Relaxed crystal structures

CsAlO2 (Fd-3m), relaxed in r2SCAN:
{"group": "Fd-3m", "origin": 2, "cell": {"a": 8.126}, "sites": [["Cs", "8a", 0.125, 0.125, 0.125], ["Al", "8b", 0.375, 0.375, 0.375], ["O", "16d", 0.5, 0.5, 0.5]]}

RbAlO2 (Pbca), relaxed in r2SCAN:
{"group": "Pbca", "cell": {"a": 5.563, "b": 11.195, "c": 15.838}, "sites": [["Rb", "8c", 0.2116, 0.2439, 0.187], ["Rb", "8c", 0.2509, 0.5063, 0.5623], ["Al", "8c", 0.2232, 0.2427, 0.4373], ["Al", "8c", 0.2469, 0.0045, 0.8121], ["O", "8c", 0.0386, 0.51, 0.2293], ["O", "8c", 0.0594, 0.7253, 0.0146], ["O", "8c", 0.198, 0.6075, 0.3878], ["O", "8c", 0.2105, 0.1445, 0.8605]]}

CaAl2O4 (P21/c), relaxed in r2SCAN:
{"group": "P2_1/c", "cell": {"a": 7.937, "b": 8.604, "c": 10.273, "beta": 94.99}, "sites": [["Ca", "4e", 0.4652, 0.2413, 0.1461], ["Ca", "4e", 0.001, 0.2143, 0.1279], ["Al", "4e", 0.3041, 0.0976, 0.8901], ["Al", "4e", 0.2934, 0.8918, 0.1162], ["Al", "4e", 0.2255, 0.0591, 0.3682], ["Al", "4e", 0.1787, 0.9441, 0.6388], ["O", "4e", 0.2301, 0.2557, 0.7921], ["O", "4e", 0.1509, 0.7424, 0.0726], ["O", "4e", 0.2147, 0.0654, 0.0393], ["O", "4e", 0.3496, 0.9336, 0.2825], ["O", "4e", 0.2709, 0.0779, 0.5376], ["O", "4e", 0.2845, 0.9248, 0.7973], ["O", "4e", 0.5115, 0.1578, 0.9388], ["O", "4e", 0.0212, 0.9844, 0.3299]]}

CaAl2O4 (P21/c), relaxed in HSEsol:
{"group": "P2_1/c", "cell": {"a": 7.882, "b": 8.548, "c": 10.212, "beta": 94.98}, "sites": [["Ca", "4e", 0.4649, 0.241, 0.1459], ["Ca", "4e", 0.0018, 0.2148, 0.1277], ["Al", "4e", 0.3043, 0.0971, 0.8904], ["Al", "4e", 0.2931, 0.8917, 0.1163], ["Al", "4e", 0.2262, 0.0594, 0.3681], ["Al", "4e", 0.1783, 0.9445, 0.639], ["O", "4e", 0.2307, 0.2553, 0.7915], ["O", "4e", 0.1503, 0.7421, 0.0722], ["O", "4e", 0.2146, 0.0659, 0.0399], ["O", "4e", 0.3511, 0.9337, 0.2825], ["O", "4e", 0.2704, 0.079, 0.5378], ["O", "4e", 0.284, 0.9238, 0.7978], ["O", "4e", 0.5118, 0.1577, 0.9396], ["O", "4e", 0.0218, 0.984, 0.3292]]}
